Relaxed point defects in BaHfN2 (P4/nmm)

Each is one defect in a periodic cell, named by the atoms that it adds and removes. Nearby atoms may have rearranged, and its site needn't be the most stable one. Unless it was free, the lattice is the bulk crystal's, which may come from another functional.

One interstitial He atom (Ba16HeHf16N32), relaxed in r2SCAN with the lattice free:
65
Lattice="-8.2722 -8.2711 0 -8.2722 8.2711 0 8.2722 0 -8.4046" pbc="T T T"
He -5.17 1.034 -8.376
Ba -1.032 -5.174 -7.101
Ba -5.17 -1.103 -7.068
Ba -1.036 -1.03 -7.101
Ba 3.102 -1.024 -7.098
Ba -1.036 3.097 -7.101
Ba 3.102 3.091 -7.098
Ba -5.17 3.17 -7.068
Ba -1.032 7.241 -7.101
N -3.111 -3.103 -6.864
N 1.043 -3.1 -6.864
N -7.307 1.034 -6.866
N -3.033 1.034 -6.866
N 1.043 1.034 -6.859
N 5.161 1.034 -6.859
N -3.111 5.171 -6.864
N 1.043 5.168 -6.864
Hf -3.106 -7.237 -4.882
Hf -7.24 -3.106 -4.887
Hf -3.1 -3.106 -4.887
Hf 1.032 -3.097 -4.887
Hf -7.247 1.034 -4.896
Hf -3.093 1.034 -4.896
Hf 1.038 1.034 -4.882
Hf -3.1 5.174 -4.887
N -5.17 -7.237 -4.158
N -7.24 -5.17 -4.162
N -3.1 -5.17 -4.162
N -9.306 -3.102 -4.17
N -5.17 -3.099 -4.187
N -1.034 -3.102 -4.17
N -11.372 -1.033 -4.162
N -7.238 -1.036 -4.179
N -3.103 -1.036 -4.179
N 1.032 -1.033 -4.162
N -9.308 1.034 -4.156
N -5.17 1.034 -4.183
N -1.032 1.034 -4.156
N -7.238 3.103 -4.179
N -3.103 3.103 -4.179
N -5.17 5.167 -4.187
Hf -9.301 -1.036 -3.454
Hf -5.17 -1.03 -3.459
Hf -1.039 -1.036 -3.454
Hf -9.301 3.104 -3.454
Hf -5.17 3.098 -3.459
Hf -1.039 3.104 -3.454
Hf -5.17 -5.16 -3.445
Hf -5.17 7.228 -3.445
N -9.308 -5.18 -1.477
N -5.17 -5.098 -1.475
N -13.442 -1.105 -1.475
N -9.304 -1.024 -1.477
N -5.17 -1.026 -1.482
N -1.036 -1.024 -1.477
N -9.304 3.091 -1.477
N -5.17 3.094 -1.482
Ba -7.309 -7.237 -1.274
Ba -11.304 1.034 -1.274
Ba -11.379 -3.099 -1.24
Ba -7.234 -3.104 -1.24
Ba -3.106 -3.104 -1.24
Ba -7.227 1.034 -1.243
Ba -3.113 1.034 -1.243
Ba -7.234 5.172 -1.24
